Relaxed structures: I4/mmm Nd2O2Te(101) on Fm-3m CaS(100)

4 cells of Nd2O2Te(101) on 7 of CaS(100), with [13-1] along [01-3]; the film is strained by +4.6% and −0.9% in the plane and −0.9% along its normal. The learned potential PET-MAD placed the film on the substrate, for up to three pairs of terminations. DFT then relaxed up to 6 Å on each side of the interface, with the rest of the substrate held and the rest of the film rigid, and the same atoms of each slab alone.

The interface (49 Ca, 40 Nd, 40 O, 49 S and 20 Te atoms), relaxed in r2SCAN+rVV10:
198
Lattice="4.0193 8.0386 0 -12.0579 4.0193 0 0 0 51.2" pbc="T T F"
S -6.026 2.008 6.863
S -2.006 2.008 6.863
Ca -8.035 4.017 6.944
Ca -4.016 4.017 6.944
Ca 0.003 4.017 6.944
S -10.045 6.027 6.863
S -6.026 6.027 6.863
S -2.007 6.027 6.863
S 2.013 6.027 6.863
Ca -8.035 8.036 6.944
Ca -4.016 8.036 6.944
Ca 0.003 8.036 6.944
S -6.026 10.046 6.863
Ca -8.035 12.055 6.944
S 0 -0.001 9.738
Ca -6.027 2.009 9.703
Ca -2.007 2.009 9.703
S -8.038 4.019 9.738
S -4.019 4.019 9.738
S 0.001 4.019 9.738
Ca -10.046 6.028 9.703
Ca -6.027 6.028 9.703
Ca -2.007 6.028 9.703
Ca 2.012 6.028 9.703
S -8.038 8.038 9.738
S -4.019 8.038 9.738
S 0.001 8.038 9.738
Ca -6.027 10.047 9.703
Ca 0 0 12.56
S -6.029 2.01 12.56
S -2.01 2.01 12.56
Ca -8.039 4.019 12.56
Ca -4.019 4.019 12.56
Ca 0 4.019 12.56
S -10.048 6.029 12.56
S -6.029 6.029 12.56
S -2.01 6.029 12.56
S 2.01 6.029 12.56
Ca -8.039 8.039 12.56
Ca -4.019 8.039 12.56
Ca 0 8.039 12.56
S -6.029 10.048 12.56
S 0 0 15.402
Ca -6.029 2.01 15.402
Ca -2.01 2.01 15.402
S -8.039 4.019 15.402
S -4.019 4.019 15.402
S 0 4.019 15.402
Ca -10.048 6.029 15.402
Ca -6.029 6.029 15.402
Ca -2.01 6.029 15.402
Ca 2.01 6.029 15.402
S -8.039 8.039 15.402
S -4.019 8.039 15.402
S 0 8.039 15.402
Ca -6.029 10.048 15.402
Ca 0 0 18.244
S -6.029 2.01 18.244
S -2.01 2.01 18.244
Ca -8.039 4.019 18.244
Ca -4.019 4.019 18.244
Ca 0 4.019 18.244
S -10.048 6.029 18.244
S -6.029 6.029 18.244
S -2.01 6.029 18.244
S 2.01 6.029 18.244
Ca -8.039 8.039 18.244
Ca -4.019 8.039 18.244
Ca 0 8.039 18.244
S -6.029 10.048 18.244
S -4.016 4.012 21.029
S -0.012 4.003 21.011
Ca -2.05 1.948 21.066
S -8.037 4.017 21.109
Ca -10.04 6.023 21.086
Ca -6.02 6.053 21.072
Ca -1.992 6.077 21.118
Ca 1.999 6.057 21.124
S -8.045 8.048 21.087
S -4.01 8.036 21.143
S 0.006 8.022 21.087
Ca -6.015 10.033 21.078
Ca -2 9.993 21.07
S -8.033 12.053 21.177
Ca -0.038 3.981 23.667
Ca -4.091 4.09 23.718
S -6.01 2.01 23.889
S -2.037 2.013 23.923
Ca -8.086 4.128 23.92
S -6.002 6.012 23.879
Ca -7.938 7.92 23.92
S -6.015 10.052 23.896
S -1.991 5.889 24.029
S 1.997 5.93 24.035
S -10.064 6.108 23.967
Ca -0.02 0.022 24.085
Ca -3.893 7.927 24.215
Ca 0.116 8.019 24.815
Nd 1.919 4.27 26.53
O -7.851 7.898 26.468
O -3.858 8.682 26.543
O -3.879 1.483 26.645
Nd -2.104 3.151 26.582
Nd -6.11 9.409 26.628
Nd -6.122 2.218 26.663
O 0.135 2.827 26.688
Te -8.661 4.067 27.574
Te 3.354 7.112 27.627
Te -4.656 4.922 27.656
Te -0.657 6.002 27.729
O -9.881 7.512 28.643
O -1.901 2.408 28.685
O -5.894 8.477 28.684
O -1.904 9.412 28.734
Nd 0.397 1.951 28.84
Nd -7.644 6.977 28.807
Nd -3.646 7.893 28.868
Nd 0.382 8.886 28.929
Nd -2.321 4.108 30.238
Nd 1.703 5.132 30.243
Nd -6.336 3.105 30.256
Nd -6.336 10.157 30.265
O -0.023 3.532 30.534
O -8.059 8.556 30.529
O -4.063 9.553 30.54
O -4.059 2.518 30.556
Te -9.151 5.056 31.508
Te -5.131 6.06 31.508
Te -1.112 7.065 31.508
Te 2.907 8.07 31.508
O -6.218 2.57 32.471
O -2.198 3.574 32.471
O 1.821 4.579 32.471
O -6.218 9.603 32.471
Nd -3.916 2.024 32.816
Nd 0.103 3.029 32.816
Nd -7.936 8.053 32.816
Nd -3.916 9.057 32.816
Nd -6.708 4.239 34.025
Nd -2.689 5.244 34.025
Nd 1.33 6.249 34.025
Nd -6.708 11.273 34.025
O -4.41 3.694 34.37
O -0.39 4.699 34.37
O -8.429 9.723 34.37
O -4.41 10.728 34.37
Te -1.474 1.207 35.332
Te -9.512 6.232 35.332
Te -5.493 7.236 35.332
Te -1.474 8.241 35.332
O -6.58 3.746 36.295
O -2.56 4.75 36.295
O 1.459 5.755 36.295
O -6.58 10.779 36.295
Nd -4.278 3.2 36.64
Nd -0.259 4.205 36.64
Nd -8.297 9.229 36.64
Nd -4.278 10.233 36.64
Nd -11.089 4.41 37.85
Nd -7.07 5.415 37.85
Nd -3.051 6.42 37.85
Nd 0.969 7.425 37.85
O -8.791 3.865 38.194
O -4.771 4.87 38.194
O -0.752 5.875 38.194
O 3.267 6.88 38.194
Te -1.836 2.383 39.156
Te -9.874 7.407 39.156
Te -5.855 8.412 39.156
Te -1.836 9.417 39.156
O -10.95 3.914 40.169
O -6.931 4.918 40.169
O -2.911 5.923 40.169
O 1.108 6.928 40.169
Nd -8.649 3.287 40.469
Nd -4.63 4.292 40.469
Nd -0.61 5.297 40.469
Nd -8.649 10.321 40.469
Nd 0.67 1.577 41.833
Nd -7.369 6.601 41.833
Nd -3.349 7.606 41.833
Nd 0.67 8.611 41.833
O -9.09 4.983 42.088
O -5.07 5.987 42.088
O -1.051 6.992 42.088
O 2.968 7.997 42.088
Te -6.172 2.446 43.149
Te -2.152 3.451 43.149
Te 1.867 4.456 43.149
Te -6.172 9.48 43.149
O -11.16 4.743 44.048
O -7.14 5.748 44.048
O -3.121 6.753 44.048
O 0.898 7.758 44.048
Nd -8.906 4.297 44.194
Nd -4.887 5.302 44.194
Nd -0.868 6.307 44.194
Nd 3.152 7.311 44.194

The strained slab of I4/mmm Nd2O2Te(101) alone (40 Nd, 40 O and 20 Te atoms), relaxed in r2SCAN+rVV10:
100
Lattice="4.0193 8.0386 0 -12.0579 4.0193 0 0 0 30.72" pbc="T T F"
Nd -6.082 2.166 6.65
Nd -2.062 3.171 6.65
Nd 1.957 4.176 6.65
Nd -6.081 9.2 6.65
O -3.834 1.71 6.709
O 0.186 2.715 6.709
O -7.853 7.739 6.709
O -3.833 8.744 6.709
Te -8.765 3.941 7.687
Te -4.746 4.946 7.687
Te -0.726 5.951 7.687
Te 3.293 6.956 7.687
O -1.869 2.419 8.694
O -9.908 7.443 8.694
O -5.889 8.447 8.694
O -1.869 9.452 8.694
Nd 0.409 1.861 8.888
Nd -7.63 6.885 8.888
Nd -3.61 7.89 8.888
Nd 0.409 8.895 8.888
Nd -6.32 3.099 10.274
Nd -2.3 4.104 10.274
Nd 1.719 5.109 10.274
Nd -6.32 10.133 10.274
O -4.031 2.495 10.559
O -0.012 3.499 10.559
O -8.051 8.524 10.559
O -4.031 9.528 10.559
Te -9.128 5.04 11.533
Te -5.108 6.045 11.533
Te -1.089 7.049 11.533
Te 2.93 8.054 11.533
O -6.195 2.554 12.496
O -2.176 3.558 12.496
O 1.844 4.563 12.496
O -6.195 9.588 12.496
Nd -3.893 2.008 12.841
Nd 0.126 3.013 12.841
Nd -7.913 8.037 12.841
Nd -3.893 9.042 12.841
Nd -6.685 4.223 14.05
Nd -2.666 5.228 14.05
Nd 1.353 6.233 14.05
Nd -6.685 11.257 14.05
O -4.387 3.679 14.395
O -0.367 4.683 14.395
O -8.406 9.707 14.395
O -4.387 10.712 14.395
Te -1.451 1.192 15.357
Te -9.49 6.216 15.357
Te -5.47 7.22 15.357
Te -1.451 8.225 15.357
O -6.557 3.73 16.32
O -2.537 4.734 16.32
O 1.482 5.739 16.32
O -6.557 10.763 16.32
Nd -4.255 3.184 16.665
Nd -0.236 4.189 16.665
Nd -8.275 9.213 16.665
Nd -4.255 10.218 16.665
Nd -11.066 4.394 17.875
Nd -7.047 5.399 17.875
Nd -3.028 6.404 17.875
Nd 0.992 7.409 17.875
O -8.768 3.849 18.219
O -4.748 4.854 18.219
O -0.729 5.859 18.219
O 3.29 6.864 18.219
Te -1.813 2.367 19.181
Te -9.851 7.391 19.181
Te -5.832 8.396 19.181
Te -1.813 9.401 19.181
O -10.927 3.898 20.194
O -6.908 4.902 20.194
O -2.889 5.907 20.194
O 1.131 6.912 20.194
Nd -8.626 3.271 20.494
Nd -4.607 4.276 20.494
Nd -0.587 5.281 20.494
Nd -8.626 10.305 20.494
Nd 0.693 1.561 21.858
Nd -7.346 6.585 21.858
Nd -3.327 7.59 21.858
Nd 0.693 8.595 21.858
O -9.067 4.967 22.113
O -5.048 5.972 22.113
O -1.028 6.976 22.113
O 2.991 7.981 22.113
Te -6.149 2.43 23.174
Te -2.13 3.435 23.174
Te 1.89 4.44 23.174
Te -6.149 9.464 23.174
O -11.137 4.727 24.073
O -7.117 5.732 24.073
O -3.098 6.737 24.073
O 0.921 7.742 24.073
Nd -8.883 4.281 24.219
Nd -4.864 5.286 24.219
Nd -0.845 6.291 24.219
Nd 3.175 7.295 24.219
